Relaxed structures from a DFT study of these cases:
- bis(ethylcyclopentadienyl)ruthenium adsorbed on a full inhibitor layer of (dimethylamino)trimethylsilane (bound by SiMe3(NMe2) + H* → SiC3H9* + C2H7N; 2.5 per nm²) on a disordered RuO2 layer on Ru(0001), with 3.8 OH per nm² (a model of ruthenium's native oxide)
- the reaction Ru(EtCp)2 → C14H17Ru* + H* (by C-H scission; Ru(EtCp)2 = bis(ethylcyclopentadienyl)ruthenium) at a full inhibitor layer of (dimethylamino)trimethylsilane (bound by SiMe3(NMe2) + H* → SiC3H9* + C2H7N; 2.5 per nm²) on a disordered RuO2 layer on Ru(0001), with 3.8 OH per nm² (a model of ruthenium's native oxide)
- the reaction O-H* + Ru(EtCp)2 → O-Ru(EtCp)* + EtCpH (Ru(EtCp)2 = bis(ethylcyclopentadienyl)ruthenium) at a full inhibitor layer of (dimethylamino)trimethylsilane (bound by SiMe3(NMe2) + H* → SiC3H9* + C2H7N; 2.5 per nm²) on a disordered RuO2 layer on Ru(0001), with 3.8 OH per nm² (a model of ruthenium's native oxide)
- the reaction O-[C3H9Si]* + Ru(EtCp)2 → O-Ru(EtCp)* + [C3H9Si]EtCp (Ru(EtCp)2 = bis(ethylcyclopentadienyl)ruthenium) at a full inhibitor layer of (dimethylamino)trimethylsilane (bound by SiMe3(NMe2) + H* → SiC3H9* + C2H7N; 2.5 per nm²) on a disordered RuO2 layer on Ru(0001), with 3.8 OH per nm² (a model of ruthenium's native oxide)
- bis(ethylcyclopentadienyl)ruthenium adsorbed on a full inhibitor layer of (dimethylamino)trimethylsilane (bound by SiMe3(NMe2) + H* → SiC3H9* + C2H7N; 2.5 per nm²), less one molecule per cell, on a disordered RuO2 layer on Ru(0001), with 3.8 OH per nm² (a model of ruthenium's native oxide)
- the reaction Ru(EtCp)2 → C14H17Ru* + H* (by C-H scission, on the surface's metal atoms; Ru(EtCp)2 = bis(ethylcyclopentadienyl)ruthenium) at a full inhibitor layer of (dimethylamino)trimethylsilane (bound by SiMe3(NMe2) + H* → SiC3H9* + C2H7N; 2.5 per nm²), less one molecule per cell, on a disordered RuO2 layer on Ru(0001), with 3.8 OH per nm² (a model of ruthenium's native oxide)
- the reaction O-H* + Ru(EtCp)2 → O-Ru(EtCp)* + EtCpH (Ru(EtCp)2 = bis(ethylcyclopentadienyl)ruthenium) at a full inhibitor layer of (dimethylamino)trimethylsilane (bound by SiMe3(NMe2) + H* → SiC3H9* + C2H7N; 2.5 per nm²), less one molecule per cell, on a disordered RuO2 layer on Ru(0001), with 3.8 OH per nm² (a model of ruthenium's native oxide)
- the reaction O-[C3H9Si]* + Ru(EtCp)2 → O-Ru(EtCp)* + [C3H9Si]EtCp (Ru(EtCp)2 = bis(ethylcyclopentadienyl)ruthenium) at a full inhibitor layer of (dimethylamino)trimethylsilane (bound by SiMe3(NMe2) + H* → SiC3H9* + C2H7N; 2.5 per nm²), less one molecule per cell, on a disordered RuO2 layer on Ru(0001), with 3.8 OH per nm² (a model of ruthenium's native oxide)

They can include metastable forms and reference structures, such as a clean host or a free molecule. Learned potentials proposed many of the starting structures, and made any amorphous part.

A slab (C23H48O35Ru92Si3, net moment 0.8 μB), relaxed in r2SCAN+rVV10 with the first 25 atoms held:
201
Lattice="13.485 0 0 -6.7425 11.6784 0 0 0 30" pbc="T T F"
Ru 1.348 0.779 6
Ru 4.045 0.779 6
Ru 6.742 0.779 6
Ru 9.439 0.779 6
Ru 12.136 0.779 6
Ru 0 3.114 6
Ru 2.697 3.114 6
Ru 5.394 3.114 6
Ru 8.091 3.114 6
Ru 10.788 3.114 6
Ru -1.349 5.45 6
Ru 1.348 5.45 6
Ru 4.045 5.45 6
Ru 6.742 5.45 6
Ru 9.439 5.45 6
Ru -2.697 7.786 6
Ru 0 7.786 6
Ru 2.697 7.786 6
Ru 5.394 7.786 6
Ru 8.091 7.786 6
Ru -4.046 10.121 6
Ru -1.349 10.121 6
Ru 1.348 10.121 6
Ru 4.045 10.121 6
Ru 6.742 10.121 6
Ru 5.385 1.561 8.026
Ru -1.348 3.903 8.041
Ru 1.332 3.91 8.034
Ru 4.028 3.902 8.038
Ru 6.744 3.884 8.049
Ru 9.428 3.885 8.014
Ru -2.68 6.224 8.035
Ru -4.043 8.547 8.037
Ru -1.344 8.566 8.047
Ru 1.349 8.569 8.035
Ru 6.745 8.562 8.024
Ru -5.378 10.924 8.037
Ru -2.701 10.894 8.037
Ru 0.009 1.547 8.079
Ru 10.8 1.54 8.055
Ru 2.668 1.569 8.079
Ru 8.098 1.554 8.065
Ru -0.017 6.24 8.052
Ru 2.72 6.227 8.055
Ru 5.404 6.21 8.076
Ru 8.076 6.239 8.055
Ru 4.074 8.591 8.06
Ru 0.002 10.888 8.055
Ru 2.71 10.874 8.086
Ru 5.397 10.915 8.05
Ru 10.719 3.07 10.05
Ru 6.68 0.75 10.095
Ru 4.034 0.894 10.116
Ru 5.439 3.076 10.098
Ru -0.052 3.196 10.083
Ru 2.564 3.17 10.142
Ru 6.77 5.365 10.139
Ru 9.439 5.426 10.051
Ru 1.35 5.534 10.07
Ru -2.695 7.747 10.083
Ru 5.436 7.713 10.135
Ru -0.001 7.792 10.125
Ru 2.756 7.801 10.074
Ru 8.168 7.784 10.13
Ru -4.003 10.082 10.094
Ru 6.82 10.277 10.061
Ru 1.329 0.843 10.25
Ru 9.457 0.842 10.156
Ru 12.188 0.836 10.209
Ru 8.108 3.049 10.162
Ru -1.312 5.438 10.203
Ru 4.098 5.461 10.171
Ru 1.251 10.036 10.151
Ru -1.3 10.119 10.152
Ru 4.252 10.074 10.272
O 2.602 10.81 11.381
O 9.463 2.386 11.608
O -0.717 4.237 11.844
O -2.713 9.902 11.784
O 6.484 0.658 12.022
O 3.975 1.376 11.989
O 9.545 5.059 11.977
O 5.709 7.438 12.041
O 2.979 8.101 12.026
O 12.037 1.218 12.119
O 2.182 3.503 12.147
O 1.27 6.045 12.074
O 8.443 7.672 12.134
O 6.81 4.839 12.247
Ru 6.837 8.981 12.237
O 5.091 10.027 12.202
O 1.311 1.082 12.274
Ru 4.086 3.348 12.306
Ru -3.92 11.544 12.314
Ru 6.605 2.565 12.428
O 4.162 5.377 12.403
Ru 6.504 11.457 12.375
Ru -3.006 8.065 12.606
Ru -2.144 5.562 12.725
Ru -0.184 7.505 12.67
Ru 1.691 9.501 12.697
Ru -0.835 10.494 12.76
O -5.392 10.336 12.896
Ru 0.767 4.472 13.195
Ru 8.228 5.851 13.211
Ru 2.779 6.632 13.241
Ru 9.052 2.803 13.53
Ru 5.807 6.08 13.48
O -1.398 8.716 13.514
O 5.198 2.87 13.708
O -0.531 5.895 13.79
O -3.423 6.592 13.801
O 1.362 7.934 13.841
O 0.704 10.659 13.817
O -2.444 11.242 13.831
O 10.92 3.91 13.943
H 7.658 0.742 13.968
O 10.247 1.465 14.021
O 7.532 1.715 14.105
O 0.044 3.09 14.187
Ru 11.97 2.13 14.327
O 8.296 4.271 14.314
H 3.636 10.084 14.325
O 7.261 6.931 14.408
O 4.392 7.242 14.353
H 6.137 8.9 14.367
O 12.735 0.293 14.512
O 2.248 5.157 14.556
H 5.526 4.046 14.761
H 10.736 4.262 14.854
O 5.606 4.984 15.037
H 2.545 1.498 15.116
H 1.61 0.011 15.221
H 4.311 6.955 15.273
C 6.491 9.334 15.311
H 7.565 9.496 15.255
C 3.705 10.405 15.375
H 2.997 11.216 15.532
Si -2.709 11.254 15.477
C 2.462 0.546 15.646
H -3.672 8.96 15.557
Si 5.5 10.848 15.654
H 5.63 1.411 15.92
H -2.914 6.582 15.927
H 3.413 9.557 16.001
H 6.308 8.556 16.055
H -1.99 8.958 16.083
C -2.925 9.521 16.129
Si 2.076 5.32 16.217
H 8.168 5.377 16.182
H 0.334 7.049 16.197
H -0.345 11.516 16.154
C 5.475 0.404 16.312
H 9.407 1.588 16.337
C 11.487 2.451 16.267
H -0.429 5.462 16.321
H 1.698 2.892 16.525
C 0.427 6.055 16.643
H 2.24 0.76 16.693
H 3.389 3.323 16.754
C -3.313 6.151 16.83
H 3.238 7.502 16.759
C 10.257 1.991 16.868
H 4.373 6.111 16.9
C 2.361 3.64 16.951
C 8.893 5.523 16.965
C 3.34 6.447 17.026
H 6.261 4.343 17.147
H -0.178 3.307 17.245
H -3.262 9.535 17.17
C -1.166 2.892 17.346
H 5.303 0.472 17.391
H 7.274 2.941 17.435
C 5.918 11.301 17.411
H 0.163 0.085 17.462
Ru 10.473 4.069 17.511
H 0.375 6.161 17.731
H 11.951 0.278 17.902
C 6.668 3.703 17.931
H 2.213 3.657 18.035
H 5.963 10.363 17.973
C -2.686 6.148 18.109
H 3.125 6.387 18.099
C 10.367 2.059 18.294
C 8.72 5.13 18.324
H -1.717 6.558 18.34
H 5.835 3.207 18.434
C 11.651 2.628 18.582
H 2.778 11.128 18.605
H 8.371 1.666 18.908
C 7.503 4.503 18.924
C 9.91 5.511 19.026
C 9.387 1.51 19.28
H 6.885 5.302 19.354
C 9.609 0.017 19.535
H -1.44 2.817 19.571
H 7.806 3.875 19.768
H 3.861 11.509 19.944
H 10.099 5.339 20.077
H 9.469 2.063 20.22
H 2.129 11.309 20.241

A slab (C9H30O35Ru91Si3, net moment 5 μB), relaxed in r2SCAN+rVV10 with the first 25 atoms held:
168
Lattice="13.485 0 0 -6.7425 11.6784 0 0 0 25" pbc="T T F"
Ru 1.348 0.779 6
Ru 4.045 0.779 6
Ru 6.742 0.779 6
Ru 9.439 0.779 6
Ru 12.136 0.779 6
Ru 0 3.114 6
Ru 2.697 3.114 6
Ru 5.394 3.114 6
Ru 8.091 3.114 6
Ru 10.788 3.114 6
Ru -1.349 5.45 6
Ru 1.348 5.45 6
Ru 4.045 5.45 6
Ru 6.742 5.45 6
Ru 9.439 5.45 6
Ru -2.697 7.786 6
Ru 0 7.786 6
Ru 2.697 7.786 6
Ru 5.394 7.786 6
Ru 8.091 7.786 6
Ru -4.046 10.121 6
Ru -1.349 10.121 6
Ru 1.348 10.121 6
Ru 4.045 10.121 6
Ru 6.742 10.121 6
Ru 5.39 1.558 8.037
Ru 1.341 3.896 8.038
Ru 4.031 3.902 8.047
Ru 6.731 3.894 8.022
Ru 9.441 3.892 8.008
Ru -2.673 6.219 8.035
Ru -0.024 6.238 8.049
Ru -4.039 8.548 8.028
Ru -1.335 8.572 8.044
Ru 1.353 8.57 8.035
Ru 6.746 8.56 8.017
Ru -5.376 10.918 8.039
Ru -2.701 10.89 8.042
Ru 0.007 1.543 8.068
Ru 8.092 1.54 8.062
Ru 10.779 1.54 8.072
Ru 2.672 1.565 8.081
Ru -1.351 3.904 8.065
Ru 2.721 6.231 8.051
Ru 5.408 6.212 8.068
Ru 8.078 6.234 8.056
Ru 4.071 8.591 8.062
Ru 0.004 10.896 8.068
Ru 2.709 10.883 8.091
Ru 5.388 10.912 8.063
Ru 1.35 5.515 10.05
Ru 6.693 0.755 10.147
Ru 4.05 0.864 10.121
Ru 5.359 3.107 10.085
Ru 8.125 3.067 10.071
Ru 10.732 3.093 10.058
Ru -0.025 3.171 10.087
Ru 6.776 5.359 10.133
Ru 9.43 5.421 10.052
Ru -2.685 7.747 10.074
Ru 5.429 7.7 10.124
Ru 0.005 7.794 10.119
Ru 2.759 7.79 10.089
Ru 8.177 7.782 10.109
Ru -4.008 10.074 10.094
Ru 6.82 10.26 10.06
Ru 1.3 0.826 10.224
Ru 12.163 0.807 10.165
Ru 9.419 0.868 10.205
Ru 2.628 3.168 10.154
Ru 4.097 5.451 10.152
Ru 1.247 10.019 10.164
Ru -1.31 10.119 10.162
Ru -1.309 5.466 10.259
Ru 4.246 10.052 10.274
O 2.596 10.759 11.397
O 8.907 2.303 11.738
O -0.77 4.154 11.763
O -2.683 9.883 11.786
O 4.039 1.272 12.008
O 9.453 5.103 11.987
O 1.243 5.933 12.038
O 5.672 7.399 12.016
O 6.692 0.635 12.105
O 11.905 1.079 12.148
O 2.275 3.392 12.134
O 8.492 7.683 12.096
O 2.971 7.968 12.052
Ru 6.834 8.914 12.23
O 5.087 9.941 12.186
O 1.294 0.986 12.27
O 6.884 4.845 12.26
Ru -3.92 11.475 12.327
Ru 6.976 2.576 12.395
Ru 4.174 3.197 12.413
O 4.161 5.255 12.424
Ru 6.509 11.359 12.371
Ru -0.221 7.368 12.62
Ru -2.947 8.014 12.596
Ru 1.7 9.386 12.717
Ru -2.232 5.371 12.795
Ru -0.803 10.494 12.815
O -5.408 10.257 12.925
Ru 0.754 4.346 13.13
Ru 8.215 5.946 13.245
Ru 2.719 6.462 13.262
Ru 5.753 6.015 13.46
O -1.351 8.658 13.49
O 5.525 2.779 13.562
O 10.796 3.639 13.687
O -0.562 5.711 13.771
O -3.411 6.569 13.82
O 1.304 7.778 13.799
Ru 11.84 1.97 13.865
O -0.046 2.868 13.885
O 0.685 10.477 13.866
O -2.517 11.205 13.856
O 10.097 1.355 14.191
Ru 8.908 2.814 14.192
O 7.095 7.162 14.241
H 3.948 9.236 14.237
H 3.116 10.844 14.241
O 12.635 0.146 14.376
O 8.301 4.524 14.474
O 2.119 4.936 14.544
O 4.295 7.01 14.461
C 3.617 10.081 14.842
O 5.634 4.907 15.005
H 6.369 4.279 15.086
H 1.5 0.396 15.174
H 2.719 1.673 15.233
H 7.772 1.013 15.344
H 4.275 6.574 15.327
H -4.302 9.075 15.262
O 7.729 1.978 15.426
H 6.707 8.984 15.448
Si -2.941 11.143 15.473
H 2.937 9.73 15.622
Si 5.134 10.921 15.566
C 2.424 0.711 15.666
H -2.659 8.711 15.81
C -3.487 9.417 15.908
H -0.578 4.391 16.129
H 5.62 0.973 16.189
Si 1.824 5.026 16.208
H 0.647 7.207 16.248
C 6.341 9.671 16.213
H -0.604 10.955 16.239
H 0.45 2.969 16.397
H 2.38 7.458 16.425
C -1.435 11.636 16.444
C 0.315 4.024 16.64
H 2.198 0.878 16.724
H 10.551 1.036 16.708
H 3.586 3.351 16.691
C 1.552 6.802 16.705
H 7.202 10.166 16.669
H -3.853 9.359 16.938
C 11.408 0.406 16.95
H 4.191 4.959 17.022
H 5.859 9.062 16.984
C 3.305 4.327 17.092
H 12.25 1.051 17.216
H -1.635 11.6 17.518
H 0.146 4.106 17.718
H 1.442 6.853 17.792
H 4.409 11.504 17.842
H 3.06 4.201 18.151

A slab (C23H48O35Ru92Si3, net moment 0.6 μB), relaxed in r2SCAN+rVV10 with the first 25 atoms held:
201
Lattice="13.485 0 0 -6.7425 11.6784 0 0 0 30" pbc="T T F"
Ru 1.348 0.779 6
Ru 4.045 0.779 6
Ru 6.742 0.779 6
Ru 9.439 0.779 6
Ru 12.136 0.779 6
Ru 0 3.114 6
Ru 2.697 3.114 6
Ru 5.394 3.114 6
Ru 8.091 3.114 6
Ru 10.788 3.114 6
Ru -1.349 5.45 6
Ru 1.348 5.45 6
Ru 4.045 5.45 6
Ru 6.742 5.45 6
Ru 9.439 5.45 6
Ru -2.697 7.786 6
Ru 0 7.786 6
Ru 2.697 7.786 6
Ru 5.394 7.786 6
Ru 8.091 7.786 6
Ru -4.046 10.121 6
Ru -1.349 10.121 6
Ru 1.348 10.121 6
Ru 4.045 10.121 6
Ru 6.742 10.121 6
Ru 5.384 1.558 8.041
Ru 1.343 3.897 8.04
Ru 6.734 3.889 8.034
Ru 9.437 3.888 8.013
Ru -2.672 6.22 8.035
Ru -0.022 6.237 8.049
Ru -4.039 8.547 8.025
Ru -1.337 8.57 8.041
Ru 1.35 8.57 8.028
Ru 6.744 8.559 8.011
Ru -5.375 10.919 8.036
Ru -2.704 10.893 8.042
Ru 0.012 1.538 8.067
Ru 8.092 1.544 8.07
Ru 10.776 1.545 8.075
Ru 2.67 1.562 8.089
Ru -1.352 3.906 8.058
Ru 4.028 3.899 8.052
Ru 2.719 6.228 8.05
Ru 5.405 6.209 8.065
Ru 8.074 6.234 8.054
Ru 4.067 8.593 8.055
Ru 0.002 10.898 8.061
Ru 2.711 10.892 8.101
Ru 5.385 10.911 8.059
Ru 9.424 5.417 10.044
Ru 6.687 0.756 10.139
Ru 4.044 0.864 10.138
Ru 5.357 3.104 10.09
Ru 8.121 3.067 10.092
Ru 10.746 3.104 10.056
Ru -0.031 3.172 10.076
Ru 6.764 5.36 10.134
Ru 1.349 5.515 10.057
Ru -2.683 7.748 10.072
Ru 5.427 7.704 10.11
Ru 0.005 7.797 10.116
Ru 2.756 7.789 10.075
Ru 8.174 7.785 10.1
Ru 1.248 10.023 10.15
Ru -4.011 10.074 10.091
Ru 6.816 10.257 10.051
Ru 12.16 0.812 10.152
Ru 9.419 0.875 10.217
Ru 2.62 3.166 10.165
Ru 4.09 5.449 10.153
Ru -1.31 10.115 10.155
Ru 1.302 0.82 10.258
Ru -1.308 5.448 10.266
Ru 4.245 10.052 10.267
O 2.6 10.766 11.385
O -0.715 4.121 11.784
O -2.669 9.878 11.784
O 8.824 2.35 11.857
O 4.038 1.263 12.034
O 9.418 5.081 11.966
O 5.662 7.409 11.998
O 2.963 7.962 12.031
O 6.641 0.626 12.099
O 11.972 1.119 12.126
O 1.244 5.934 12.058
O 8.49 7.7 12.079
O 2.254 3.409 12.155
O 6.834 4.834 12.245
Ru 6.831 8.92 12.222
O 5.085 9.958 12.187
O 1.309 0.998 12.295
Ru -3.915 11.458 12.336
Ru 6.891 2.544 12.434
Ru 4.14 3.192 12.432
O 4.15 5.258 12.445
Ru 6.524 11.367 12.354
Ru -0.218 7.362 12.611
Ru -2.962 8.013 12.581
Ru 1.692 9.394 12.677
Ru -2.252 5.336 12.756
Ru -0.806 10.477 12.791
O -5.413 10.256 12.921
Ru 0.75 4.364 13.181
Ru 8.179 5.929 13.201
Ru 2.727 6.505 13.264
Ru 5.739 6.053 13.443
O -1.356 8.641 13.478
O 5.468 2.743 13.636
O 10.805 3.641 13.702
O -0.601 5.719 13.746
O -3.422 6.534 13.781
O 1.295 7.813 13.796
O 0.698 10.482 13.824
Ru 11.864 1.951 13.886
O -2.492 11.137 13.897
O -0.047 2.912 13.998
O 10.12 1.318 14.056
Ru 8.936 2.792 14.064
H 3.805 9.621 14.14
O 7.116 7.161 14.232
O 12.669 0.134 14.38
O 8.264 4.511 14.391
O 4.318 7.141 14.389
O 2.123 5.037 14.609
H 6.003 4.086 14.885
H 2.826 10.935 14.867
O 5.605 4.959 15.019
H -4.672 9.087 15.009
C 3.584 10.178 15.06
H 4.28 6.814 15.299
H -3.171 8.253 15.462
H 6.557 8.872 15.532
Si -2.776 10.683 15.476
Si 5.188 10.965 15.611
H 2.1 0.6 15.7
C -3.792 9.131 15.652
H 3.207 9.469 15.803
O 8.707 2.597 15.884
H 3.641 1.388 16.024
H 9.935 5.843 15.976
H -0.557 6.267 16.001
H -0.856 9.271 15.98
H -0.329 10.944 16.001
H -1.624 4.011 16.122
C 3.068 0.473 16.199
Si 1.758 5.308 16.225
H 0.671 7.51 16.181
C 6.325 9.655 16.256
C -1.143 10.28 16.285
H 0.629 3.1 16.408
C 0.368 6.515 16.516
H 7.932 7.103 16.575
H 7.261 10.085 16.615
H -4.147 9.055 16.686
H 10.912 1.271 16.755
H 4.189 5.608 16.813
C -2.24 4.338 16.948
C 10.236 5.32 16.873
H 3.285 7.15 16.916
H 8.339 0.325 17.041
C 11.663 0.514 16.996
H 5.789 1.032 16.993
H 2.282 3.014 16.998
C 1.389 3.642 16.976
H 7.171 5.573 16.959
C 3.238 6.069 17.088
H 5.831 9.174 17.106
H 12.606 1.018 17.231
H 2.882 0.377 17.272
H 4.824 3.501 17.328
Ru 9.34 3.376 17.449
C 7.493 6.525 17.388
H -1.244 10.291 17.374
C 6.557 1.414 17.647
H 0.17 6.564 17.593
H 6.607 7.063 17.728
H 11.325 0 17.902
C 7.838 0.704 17.937
H 1.035 3.763 18.004
C 9.606 5.416 18.168
H 3.108 5.942 18.167
C 6.512 2.616 18.259
C 5.359 3.562 18.28
C -2.203 3.818 18.293
H 5.721 4.59 18.364
C 8.477 6.321 18.532
H 0.912 11.504 18.575
C 8.627 1.726 18.727
H -1.53 3.057 18.659
H 8.894 7.287 18.846
C 7.775 2.823 18.967
C 10.314 4.532 19.046
H 3.984 2.253 19.326
H 9.434 1.429 19.387
C 4.4 3.256 19.434
H 7.973 5.911 19.413
H 3.573 3.967 19.457
H 7.873 3.532 19.78
H 10.077 4.365 20.087
H 4.915 3.302 20.397

A slab (C16H38O35Ru92Si3, net moment 0.7 μB), relaxed in r2SCAN+rVV10 with the first 25 atoms held:
184
Lattice="13.485 0 0 -6.7425 11.6784 0 0 0 30" pbc="T T F"
Ru 1.348 0.779 6
Ru 4.045 0.779 6
Ru 6.742 0.779 6
Ru 9.439 0.779 6
Ru 12.136 0.779 6
Ru 0 3.114 6
Ru 2.697 3.114 6
Ru 5.394 3.114 6
Ru 8.091 3.114 6
Ru 10.788 3.114 6
Ru -1.349 5.45 6
Ru 1.348 5.45 6
Ru 4.045 5.45 6
Ru 6.742 5.45 6
Ru 9.439 5.45 6
Ru -2.697 7.786 6
Ru 0 7.786 6
Ru 2.697 7.786 6
Ru 5.394 7.786 6
Ru 8.091 7.786 6
Ru -4.046 10.121 6
Ru -1.349 10.121 6
Ru 1.348 10.121 6
Ru 4.045 10.121 6
Ru 6.742 10.121 6
Ru 5.389 1.557 8.035
Ru 1.34 3.897 8.036
Ru 4.033 3.902 8.048
Ru 6.736 3.892 8.03
Ru 9.436 3.888 8.01
Ru -2.673 6.221 8.032
Ru -0.025 6.238 8.048
Ru -4.04 8.547 8.025
Ru -1.335 8.572 8.045
Ru 1.354 8.569 8.033
Ru 6.743 8.56 8.017
Ru -5.378 10.917 8.041
Ru -2.701 10.89 8.041
Ru 0.006 1.543 8.064
Ru 8.092 1.542 8.069
Ru 10.778 1.541 8.072
Ru 2.671 1.564 8.079
Ru -1.353 3.907 8.06
Ru 2.722 6.232 8.052
Ru 5.405 6.215 8.071
Ru 8.077 6.237 8.051
Ru 4.073 8.591 8.068
Ru 0.002 10.894 8.06
Ru 2.709 10.886 8.095
Ru 5.387 10.913 8.065
Ru 9.433 5.421 10.042
Ru 1.347 5.514 10.048
Ru 6.692 0.753 10.137
Ru 4.049 0.863 10.118
Ru 5.361 3.106 10.08
Ru 8.118 3.067 10.086
Ru 10.739 3.098 10.054
Ru -0.032 3.173 10.079
Ru 2.624 3.164 10.147
Ru 6.772 5.367 10.125
Ru 5.423 7.695 10.149
Ru -2.684 7.75 10.075
Ru 0.004 7.794 10.119
Ru 2.762 7.784 10.094
Ru 8.171 7.787 10.102
Ru -4.013 10.077 10.089
Ru 6.812 10.259 10.062
Ru 1.302 0.824 10.219
Ru 12.165 0.815 10.163
Ru 9.419 0.871 10.213
Ru 4.096 5.448 10.157
Ru 1.248 10.02 10.154
Ru -1.308 10.116 10.161
Ru -1.309 5.459 10.266
Ru 4.238 10.056 10.277
O 2.59 10.75 11.4
O 8.883 2.299 11.808
O -0.735 4.157 11.778
O -2.643 9.899 11.787
O 4.042 1.256 12.008
O 9.475 5.099 11.965
O 1.231 5.934 12.039
O 6.671 0.607 12.108
O 11.919 1.119 12.147
O 2.26 3.391 12.123
O 5.636 7.415 12.061
O 8.469 7.724 12.097
O 2.967 7.918 12.062
O 6.873 4.899 12.215
Ru 6.805 8.938 12.234
O 5.056 9.963 12.197
O 1.292 0.985 12.26
Ru -3.927 11.461 12.312
Ru 6.929 2.511 12.42
Ru 4.149 3.188 12.399
Ru 6.491 11.376 12.372
O 4.171 5.228 12.451
Ru -0.226 7.359 12.628
Ru -2.95 8.037 12.588
Ru 1.692 9.346 12.688
Ru -2.22 5.368 12.798
Ru -0.782 10.481 12.821
O -5.431 10.267 12.919
Ru 0.77 4.356 13.152
Ru 8.225 5.983 13.183
Ru 2.715 6.426 13.268
Ru 5.792 6.035 13.445
O -1.354 8.65 13.499
O 5.476 2.739 13.621
O 10.839 3.668 13.719
O -0.554 5.721 13.787
O -3.414 6.583 13.808
O 1.3 7.759 13.804
O -2.507 11.186 13.848
Ru 11.844 1.992 13.878
O -0.031 2.888 13.915
O 0.719 10.435 13.858
Ru 8.888 2.736 14.024
O 10.083 1.318 14.153
O 7.146 7.092 14.344
O 12.667 0.188 14.38
O 8.277 4.531 14.378
H 4.033 9.349 14.382
O 4.303 6.96 14.467
O 2.167 4.874 14.589
H 5.574 3.918 14.74
H 3.026 10.768 14.81
H 1.59 0.45 15.034
O 5.801 4.805 15.104
H 2.732 1.784 15.176
C 3.78 10.064 15.169
H 4.265 6.501 15.319
H -4.033 9.158 15.537
Si -2.827 11.318 15.473
C 2.461 0.807 15.59
H 6.899 9.107 15.59
O 8.082 2.601 15.681
Si 5.298 11.019 15.672
H 5.67 1.326 15.897
H -2.35 8.965 16.039
H 3.356 9.507 16.01
H -0.638 4.705 16.09
C -3.228 9.612 16.124
Ru 7.54 4.377 16.246
Si 1.828 4.994 16.23
H -0.447 11.378 16.152
C 5.424 0.342 16.305
H 0.993 7.32 16.265
C 6.652 9.905 16.296
H 0.173 3.165 16.431
H 2.725 7.334 16.53
H -5.928 10.481 16.489
H 2.147 0.954 16.628
C 0.177 4.236 16.645
H 10.747 1.192 16.734
H 4.145 4.184 16.699
C 1.808 6.785 16.757
H 8.402 7.11 16.795
H 5.742 7.385 16.78
C 11.609 0.579 17.009
H 12.452 1.237 17.237
H 2.941 2.985 17.158
C 3.159 4.054 17.152
H 6.348 9.444 17.238
H -3.545 9.629 17.171
C 8.131 6.204 17.318
H 5.268 0.446 17.383
H 10.063 5.049 17.394
H 4.755 6.077 17.435
C 9.007 5.097 17.614
C 5.614 6.718 17.636
H -0.008 4.369 17.716
C 6.831 5.872 17.774
H 1.652 6.835 17.839
H 11.352 0.046 17.929
H 3.206 4.389 18.193
C 8.218 4.088 18.26
C 6.874 4.553 18.342
H 8.567 3.113 18.565
H 6.035 4.02 18.762
H 4.468 8.163 18.774
C 5.345 7.526 18.908
H 6.196 8.162 19.159
H 5.159 6.866 19.758
